Relaxed structures from a DFT study of these cases:
- a 2-atom Fe cluster on bare TiN(111), ending in Ti
- a single Fe adatom on bare TiN(111), ending in Ti
- a 3-atom Fe cluster on bare TiN(111), ending in Ti
- a 4-atom Fe cluster on bare TiN(111), ending in Ti
- a 5-atom Fe cluster on bare TiN(111), ending in Ti
- a 6-atom Fe cluster on bare TiN(111), ending in Ti

They can include metastable forms and reference structures, such as a clean host or a free molecule. Learned potentials proposed many of the starting structures, and made any amorphous part.

A slab (Fe6N36O12Ti48, net moment 11 μB), relaxed in PBEsol with the first 48 atoms held:
102
Lattice="10.3475 0 0 -5.1737 8.9612 0 0 0 26.7" pbc="T T F"
O 1.725 0 2
O 6.898 0 2
O -0.862 1.494 2
O 4.311 1.494 2
O 1.725 2.987 2
O 6.898 2.987 2
O -0.862 4.481 2
O 4.311 4.481 2
O -3.449 5.974 2
O 1.725 5.974 2
O -0.862 7.468 2
O 4.311 7.468 2
Ti 3.449 0 2.95
Ti 8.623 0 2.95
Ti 0.862 1.494 2.95
Ti 6.036 1.494 2.95
Ti -1.725 2.987 2.95
Ti 3.449 2.987 2.95
Ti 0.862 4.481 2.95
Ti 6.036 4.481 2.95
Ti -1.725 5.974 2.95
Ti 3.449 5.974 2.95
Ti -4.312 7.468 2.95
Ti 0.862 7.468 2.95
N 0 0 4.17
N 5.174 0 4.17
N 2.587 1.494 4.17
N 7.761 1.494 4.17
N 0 2.987 4.17
N 5.174 2.987 4.17
N -2.587 4.481 4.17
N 2.587 4.481 4.17
N 0 5.974 4.17
N 5.174 5.974 4.17
N -2.587 7.468 4.17
N 2.587 7.468 4.17
Ti 1.725 0 5.389
Ti 6.898 0 5.389
Ti -0.862 1.494 5.389
Ti 4.311 1.494 5.389
Ti 1.725 2.987 5.389
Ti 6.898 2.987 5.389
Ti -0.862 4.481 5.389
Ti 4.311 4.481 5.389
Ti -3.449 5.974 5.389
Ti 1.725 5.974 5.389
Ti -0.862 7.468 5.389
Ti 4.311 7.468 5.389
N 3.456 0.012 6.616
N 0.862 1.493 6.615
N 6.042 1.484 6.606
N -1.72 2.977 6.606
N 3.438 2.988 6.606
N 0.849 4.481 6.616
N 6.036 4.481 6.599
N -1.719 5.984 6.606
N 3.438 5.973 6.606
N -4.305 7.477 6.606
N 0.862 7.468 6.615
N 3.456 8.949 6.616
Ti 5.185 0.001 7.85
Ti 2.582 1.504 7.85
Ti 7.773 1.471 7.833
Ti -0.007 2.978 7.85
Ti 5.162 2.967 7.797
Ti -2.564 4.481 7.797
Ti 2.56 4.48 7.833
Ti -0.007 5.983 7.85
Ti 5.162 5.994 7.797
Ti -2.574 7.49 7.833
Ti 2.582 7.457 7.85
Ti -5.163 8.96 7.85
N 6.901 2.982 8.988
N 4.306 4.48 8.988
N -3.447 5.979 8.988
N 1.73 0.012 9.076
N -0.854 1.482 9.075
N 4.304 1.48 9.062
N 1.71 2.985 9.076
N -0.848 4.48 9.062
N 1.711 5.975 9.075
N -0.854 7.479 9.076
N 4.304 7.48 9.062
N 1.73 8.948 9.075
Ti 6.036 4.48 10.129
Ti 8.605 0.03 10.18
Ti 0.862 1.493 10.164
Ti 6.058 1.547 10.174
Ti 3.485 3.033 10.173
Ti 8.565 2.994 10.173
Ti 0.897 4.48 10.18
Ti 3.484 5.928 10.173
Ti -1.783 5.966 10.174
Ti 6.058 7.413 10.174
Ti 0.862 7.467 10.164
Ti -1.743 8.93 10.181
Fe 7.388 2.134 12.033
Fe 3.324 4.48 12.032
Fe -2.96 6.825 12.033
Fe 5.304 3.217 12.175
Fe 7.492 4.479 12.173
Fe 5.304 5.741 12.173

A slab (Fe6N36O12Ti48, net moment 11.6 μB), relaxed in PBEsol with the first 48 atoms held:
102
Lattice="10.3475 0 0 -5.1737 8.9612 0 0 0 26.7" pbc="T T F"
O 1.725 0 2
O 6.898 0 2
O -0.862 1.494 2
O 4.311 1.494 2
O 1.725 2.987 2
O 6.898 2.987 2
O -0.862 4.481 2
O 4.311 4.481 2
O -3.449 5.974 2
O 1.725 5.974 2
O -0.862 7.468 2
O 4.311 7.468 2
Ti 3.449 0 2.95
Ti 8.623 0 2.95
Ti 0.862 1.494 2.95
Ti 6.036 1.494 2.95
Ti -1.725 2.987 2.95
Ti 3.449 2.987 2.95
Ti 0.862 4.481 2.95
Ti 6.036 4.481 2.95
Ti -1.725 5.974 2.95
Ti 3.449 5.974 2.95
Ti -4.312 7.468 2.95
Ti 0.862 7.468 2.95
N 0 0 4.17
N 5.174 0 4.17
N 2.587 1.494 4.17
N 7.761 1.494 4.17
N 0 2.987 4.17
N 5.174 2.987 4.17
N -2.587 4.481 4.17
N 2.587 4.481 4.17
N 0 5.974 4.17
N 5.174 5.974 4.17
N -2.587 7.468 4.17
N 2.587 7.468 4.17
Ti 1.725 0 5.389
Ti 6.898 0 5.389
Ti -0.862 1.494 5.389
Ti 4.311 1.494 5.389
Ti 1.725 2.987 5.389
Ti 6.898 2.987 5.389
Ti -0.862 4.481 5.389
Ti 4.311 4.481 5.389
Ti -3.449 5.974 5.389
Ti 1.725 5.974 5.389
Ti -0.862 7.468 5.389
Ti 4.311 7.468 5.389
N 3.449 0.005 6.608
N 0.871 1.502 6.602
N 6.026 1.491 6.615
N -1.722 2.983 6.614
N 3.459 2.998 6.618
N 0.871 4.488 6.614
N 6.044 4.477 6.615
N -1.725 5.965 6.614
N 3.445 5.977 6.609
N -4.31 7.465 6.604
N 0.848 7.466 6.618
N 3.437 8.959 6.603
Ti -0.002 0.002 7.792
Ti 2.606 1.514 7.837
Ti 7.741 1.494 7.832
Ti 0.008 3.005 7.828
Ti -2.572 4.454 7.846
Ti 5.177 5.973 7.822
Ti -2.587 7.465 7.821
Ti 2.559 7.464 7.839
Ti 5.16 0.001 7.851
Ti 5.188 2.991 7.857
Ti 2.595 4.495 7.852
Ti -0.008 5.963 7.854
N 9.477 1.504 8.986
N -3.46 5.993 9.039
N 4.317 7.467 8.996
N -3.451 8.954 8.999
N 4.316 1.498 9.086
N 1.742 3.012 9.061
N 6.907 2.971 9.094
N -0.852 4.465 9.093
N 4.321 4.478 9.062
N 1.717 5.973 9.086
N -0.862 7.46 9.057
N 1.696 8.96 9.067
Ti 0.863 1.478 10.1
Ti 3.468 8.95 10.112
Ti 6.035 1.488 10.164
Ti -1.7 2.944 10.157
Ti 3.446 2.964 10.187
Ti 0.868 4.474 10.163
Ti 6.024 4.54 10.157
Ti -1.766 6.015 10.15
Ti 3.503 6.02 10.174
Ti 0.877 7.459 10.184
Ti -1.794 8.935 10.179
Ti -4.335 7.508 10.275
Fe 2.012 0.711 12.107
Fe -0.418 0.791 12.129
Fe 5.39 5.972 12.124
Fe -2.656 7.241 12.112
Fe 3.689 7.56 12.102
Fe -4.496 8.021 13.109

A slab (Fe6N36O12Ti48, net moment 12.8 μB), relaxed in r2SCAN+rVV10 with the first 48 atoms held:
102
Lattice="10.3475 0 0 -5.1737 8.9612 0 0 0 26.7" pbc="T T F"
O 1.725 0 2
O 6.898 0 2
O -0.862 1.494 2
O 4.311 1.494 2
O 1.725 2.987 2
O 6.898 2.987 2
O -0.862 4.481 2
O 4.311 4.481 2
O -3.449 5.974 2
O 1.725 5.974 2
O -0.862 7.468 2
O 4.311 7.468 2
Ti 3.449 0 2.95
Ti 8.623 0 2.95
Ti 0.862 1.494 2.95
Ti 6.036 1.494 2.95
Ti -1.725 2.987 2.95
Ti 3.449 2.987 2.95
Ti 0.862 4.481 2.95
Ti 6.036 4.481 2.95
Ti -1.725 5.974 2.95
Ti 3.449 5.974 2.95
Ti -4.312 7.468 2.95
Ti 0.862 7.468 2.95
N 0 0 4.17
N 5.174 0 4.17
N 2.587 1.494 4.17
N 7.761 1.494 4.17
N 0 2.987 4.17
N 5.174 2.987 4.17
N -2.587 4.481 4.17
N 2.587 4.481 4.17
N 0 5.974 4.17
N 5.174 5.974 4.17
N -2.587 7.468 4.17
N 2.587 7.468 4.17
Ti 1.725 0 5.389
Ti 6.898 0 5.389
Ti -0.862 1.494 5.389
Ti 4.311 1.494 5.389
Ti 1.725 2.987 5.389
Ti 6.898 2.987 5.389
Ti -0.862 4.481 5.389
Ti 4.311 4.481 5.389
Ti -3.449 5.974 5.389
Ti 1.725 5.974 5.389
Ti -0.862 7.468 5.389
Ti 4.311 7.468 5.389
N 3.454 0.008 6.629
N 0.862 1.494 6.631
N 6.041 1.487 6.621
N -1.721 2.98 6.621
N 3.441 2.988 6.621
N 0.854 4.481 6.629
N 6.036 4.481 6.614
N -1.721 5.982 6.621
N 3.441 5.973 6.621
N -4.306 7.474 6.621
N 0.862 7.468 6.631
N 3.453 8.954 6.629
Ti 5.166 2.974 7.833
Ti -2.571 4.481 7.833
Ti 5.166 5.988 7.833
Ti 5.179 0.002 7.871
Ti 2.586 1.499 7.871
Ti 7.771 1.476 7.859
Ti -0.004 2.984 7.871
Ti 2.567 4.481 7.859
Ti -0.004 5.978 7.871
Ti -2.577 7.485 7.859
Ti 2.586 7.462 7.871
Ti -5.169 8.959 7.871
N 6.901 2.983 9.03
N 4.306 4.481 9.03
N -3.446 5.979 9.03
N 1.73 0.011 9.094
N -0.856 1.483 9.094
N 4.305 1.483 9.079
N 1.712 2.987 9.095
N -0.85 4.481 9.079
N 1.712 5.975 9.095
N -0.856 7.479 9.094
N 4.305 7.478 9.079
N 1.731 8.95 9.094
Ti 8.607 0.027 10.237
Ti 0.862 1.494 10.23
Ti 6.039 1.529 10.216
Ti 3.478 3.007 10.216
Ti 8.591 3.003 10.216
Ti 0.893 4.481 10.236
Ti 6.036 4.481 10.199
Ti -1.756 5.959 10.216
Ti 3.479 5.955 10.216
Ti 6.038 7.432 10.216
Ti 0.862 7.468 10.23
Ti -1.74 8.934 10.236
Fe 7.462 2.01 12.175
Fe 3.183 4.48 12.176
Fe -2.883 6.952 12.176
Fe 5.285 3.18 12.304
Fe 7.538 4.481 12.303
Fe 5.286 5.782 12.304

A slab (Fe6N36O12Ti48, net moment 13.2 μB), relaxed in RPBE with the first 48 atoms held:
102
Lattice="10.3475 0 0 -5.1737 8.9612 0 0 0 26.7" pbc="T T F"
O 1.725 0 2
O 6.898 0 2
O -0.862 1.494 2
O 4.311 1.494 2
O 1.725 2.987 2
O 6.898 2.987 2
O -0.862 4.481 2
O 4.311 4.481 2
O -3.449 5.974 2
O 1.725 5.974 2
O -0.862 7.468 2
O 4.311 7.468 2
Ti 3.449 0 2.95
Ti 8.623 0 2.95
Ti 0.862 1.494 2.95
Ti 6.036 1.494 2.95
Ti -1.725 2.987 2.95
Ti 3.449 2.987 2.95
Ti 0.862 4.481 2.95
Ti 6.036 4.481 2.95
Ti -1.725 5.974 2.95
Ti 3.449 5.974 2.95
Ti -4.312 7.468 2.95
Ti 0.862 7.468 2.95
N 0 0 4.17
N 5.174 0 4.17
N 2.587 1.494 4.17
N 7.761 1.494 4.17
N 0 2.987 4.17
N 5.174 2.987 4.17
N -2.587 4.481 4.17
N 2.587 4.481 4.17
N 0 5.974 4.17
N 5.174 5.974 4.17
N -2.587 7.468 4.17
N 2.587 7.468 4.17
Ti 1.725 0 5.389
Ti 6.898 0 5.389
Ti -0.862 1.494 5.389
Ti 4.311 1.494 5.389
Ti 1.725 2.987 5.389
Ti 6.898 2.987 5.389
Ti -0.862 4.481 5.389
Ti 4.311 4.481 5.389
Ti -3.449 5.974 5.389
Ti 1.725 5.974 5.389
Ti -0.862 7.468 5.389
Ti 4.311 7.468 5.389
N 6.036 4.481 6.649
N 3.453 0.007 6.662
N 0.862 1.494 6.664
N 6.041 1.488 6.654
N -1.722 2.98 6.654
N 3.441 2.988 6.654
N 0.854 4.481 6.662
N -1.721 5.981 6.654
N 3.441 5.973 6.654
N -4.307 7.474 6.654
N 0.862 7.468 6.664
N 3.453 8.954 6.662
Ti 5.18 0.002 7.923
Ti 2.585 1.5 7.923
Ti 7.771 1.476 7.914
Ti -0.004 2.983 7.924
Ti 5.165 2.972 7.886
Ti -2.569 4.481 7.886
Ti 2.566 4.481 7.914
Ti -0.004 5.979 7.923
Ti 5.165 5.989 7.886
Ti -2.576 7.486 7.914
Ti 2.585 7.462 7.924
Ti -5.168 8.96 7.923
N 6.901 2.983 9.109
N 4.306 4.481 9.109
N -3.446 5.979 9.109
N 1.729 0.013 9.174
N -0.854 1.483 9.174
N 4.305 1.482 9.16
N 1.712 2.985 9.174
N -0.849 4.481 9.161
N 1.712 5.976 9.174
N -0.854 7.478 9.174
N 4.305 7.48 9.161
N 1.729 8.949 9.174
Ti 8.607 0.027 10.329
Ti 0.863 1.494 10.315
Ti 6.046 1.532 10.317
Ti 3.477 3.014 10.317
Ti 8.585 2.998 10.317
Ti 0.893 4.481 10.329
Ti 6.036 4.481 10.296
Ti 3.477 5.947 10.317
Ti -1.762 5.963 10.317
Ti 6.045 7.43 10.317
Ti 0.862 7.468 10.315
Ti -1.74 8.934 10.329
Fe 7.459 2.015 12.271
Fe 3.189 4.481 12.271
Fe -2.888 6.946 12.272
Fe 5.283 3.179 12.412
Fe 7.54 4.482 12.412
Fe 5.283 5.785 12.413

A slab (Fe6N36O12Ti48, net moment 12.7 μB), relaxed in r2SCAN+rVV10 with the first 48 atoms held:
102
Lattice="10.3475 0 0 -5.1737 8.9612 0 0 0 26.7" pbc="T T F"
O 1.725 0 2
O 6.898 0 2
O -0.862 1.494 2
O 4.311 1.494 2
O 1.725 2.987 2
O 6.898 2.987 2
O -0.862 4.481 2
O 4.311 4.481 2
O -3.449 5.974 2
O 1.725 5.974 2
O -0.862 7.468 2
O 4.311 7.468 2
Ti 3.449 0 2.95
Ti 8.623 0 2.95
Ti 0.862 1.494 2.95
Ti 6.036 1.494 2.95
Ti -1.725 2.987 2.95
Ti 3.449 2.987 2.95
Ti 0.862 4.481 2.95
Ti 6.036 4.481 2.95
Ti -1.725 5.974 2.95
Ti 3.449 5.974 2.95
Ti -4.312 7.468 2.95
Ti 0.862 7.468 2.95
N 0 0 4.17
N 5.174 0 4.17
N 2.587 1.494 4.17
N 7.761 1.494 4.17
N 0 2.987 4.17
N 5.174 2.987 4.17
N -2.587 4.481 4.17
N 2.587 4.481 4.17
N 0 5.974 4.17
N 5.174 5.974 4.17
N -2.587 7.468 4.17
N 2.587 7.468 4.17
Ti 1.725 0 5.389
Ti 6.898 0 5.389
Ti -0.862 1.494 5.389
Ti 4.311 1.494 5.389
Ti 1.725 2.987 5.389
Ti 6.898 2.987 5.389
Ti -0.862 4.481 5.389
Ti 4.311 4.481 5.389
Ti -3.449 5.974 5.389
Ti 1.725 5.974 5.389
Ti -0.862 7.468 5.389
Ti 4.311 7.468 5.389
N 3.447 0.004 6.625
N 0.87 1.498 6.62
N 6.026 1.49 6.63
N -1.722 2.983 6.624
N 3.456 2.995 6.633
N 0.869 4.486 6.628
N 6.039 4.478 6.628
N -1.726 5.97 6.626
N 3.448 5.977 6.623
N -4.309 7.467 6.62
N 0.851 7.468 6.63
N 3.442 8.958 6.619
Ti -5.173 8.958 7.834
Ti 2.603 1.511 7.867
Ti 7.741 1.496 7.852
Ti 0.006 3.002 7.856
Ti 5.182 2.986 7.881
Ti 2.592 4.487 7.871
Ti 7.771 4.454 7.858
Ti -0.005 5.968 7.872
Ti 5.181 5.979 7.853
Ti -2.591 7.47 7.859
Ti 2.561 7.462 7.861
Ti -0.015 8.957 7.882
N -0.87 1.51 9.009
N 4.309 7.466 9.036
N -3.451 8.954 9.049
N 6.871 0.001 9.082
N 4.309 1.5 9.114
N 1.743 3.006 9.087
N 6.902 2.973 9.1
N -0.846 4.463 9.093
N 4.327 4.479 9.075
N -3.452 5.988 9.058
N 1.716 5.974 9.098
N -0.865 7.458 9.091
Ti 8.629 0.006 10.148
Ti 0.861 1.485 10.166
Ti 6.033 1.494 10.231
Ti -1.709 2.959 10.209
Ti 0.874 4.48 10.226
Ti 6.044 4.529 10.207
Ti -1.747 5.987 10.174
Ti 3.494 5.995 10.209
Ti 0.878 7.464 10.241
Ti -1.779 8.938 10.241
Ti 3.455 2.989 10.251
Ti 6.01 7.498 10.334
Fe -0.531 0.945 12.224
Fe -2.87 7.007 12.229
Fe 1.998 0.697 12.264
Fe 5.104 5.792 12.252
Fe 3.484 7.663 12.259
Fe 5.638 8.03 13.176

A slab (Fe6N36O12Ti48, net moment 12.6 μB), relaxed in RPBE with the first 48 atoms held:
102
Lattice="10.3475 0 0 -5.1737 8.9612 0 0 0 26.7" pbc="T T F"
O 1.725 0 2
O 6.898 0 2
O -0.862 1.494 2
O 4.311 1.494 2
O 1.725 2.987 2
O 6.898 2.987 2
O -0.862 4.481 2
O 4.311 4.481 2
O -3.449 5.974 2
O 1.725 5.974 2
O -0.862 7.468 2
O 4.311 7.468 2
Ti 3.449 0 2.95
Ti 8.623 0 2.95
Ti 0.862 1.494 2.95
Ti 6.036 1.494 2.95
Ti -1.725 2.987 2.95
Ti 3.449 2.987 2.95
Ti 0.862 4.481 2.95
Ti 6.036 4.481 2.95
Ti -1.725 5.974 2.95
Ti 3.449 5.974 2.95
Ti -4.312 7.468 2.95
Ti 0.862 7.468 2.95
N 0 0 4.17
N 5.174 0 4.17
N 2.587 1.494 4.17
N 7.761 1.494 4.17
N 0 2.987 4.17
N 5.174 2.987 4.17
N -2.587 4.481 4.17
N 2.587 4.481 4.17
N 0 5.974 4.17
N 5.174 5.974 4.17
N -2.587 7.468 4.17
N 2.587 7.468 4.17
Ti 1.725 0 5.389
Ti 6.898 0 5.389
Ti -0.862 1.494 5.389
Ti 4.311 1.494 5.389
Ti 1.725 2.987 5.389
Ti 6.898 2.987 5.389
Ti -0.862 4.481 5.389
Ti 4.311 4.481 5.389
Ti -3.449 5.974 5.389
Ti 1.725 5.974 5.389
Ti -0.862 7.468 5.389
Ti 4.311 7.468 5.389
N 3.448 0.002 6.658
N 0.869 1.498 6.652
N 6.027 1.49 6.662
N -1.723 2.984 6.659
N 3.456 2.995 6.665
N 0.87 4.487 6.66
N 6.041 4.479 6.662
N -1.726 5.968 6.661
N 3.448 5.978 6.658
N -4.31 7.465 6.656
N 0.852 7.466 6.665
N 3.441 8.958 6.653
Ti 0 -0.001 7.879
Ti 2.605 1.512 7.916
Ti 7.742 1.494 7.909
Ti 0.006 3.005 7.905
Ti 5.184 2.99 7.931
Ti -2.573 4.456 7.917
Ti 2.595 4.492 7.927
Ti -0.005 5.965 7.93
Ti 5.178 5.974 7.91
Ti -2.589 7.467 7.912
Ti 2.562 7.464 7.918
Ti -0.012 8.959 7.928
N 9.477 1.504 9.089
N -3.457 5.99 9.15
N 4.316 7.468 9.119
N -3.451 8.956 9.123
N 4.314 1.498 9.184
N 1.741 3.009 9.158
N 6.904 2.97 9.183
N -0.85 4.466 9.181
N 4.323 4.477 9.163
N 1.718 5.974 9.184
N -0.863 7.459 9.161
N 1.699 8.96 9.166
Ti 0.859 1.492 10.243
Ti 6.031 1.489 10.315
Ti -1.706 2.954 10.302
Ti 3.45 2.973 10.335
Ti 0.869 4.478 10.313
Ti 6.032 4.521 10.295
Ti -1.751 5.998 10.287
Ti 3.492 6.009 10.32
Ti 0.87 7.459 10.335
Ti -1.78 8.939 10.331
Ti 3.459 8.96 10.259
Ti 6.014 7.502 10.442
Fe 2.041 0.828 12.35
Fe -0.472 0.909 12.356
Fe 5.354 5.924 12.383
Fe -2.621 7.233 12.369
Fe 3.599 7.576 12.352
Fe -4.522 8.089 13.351
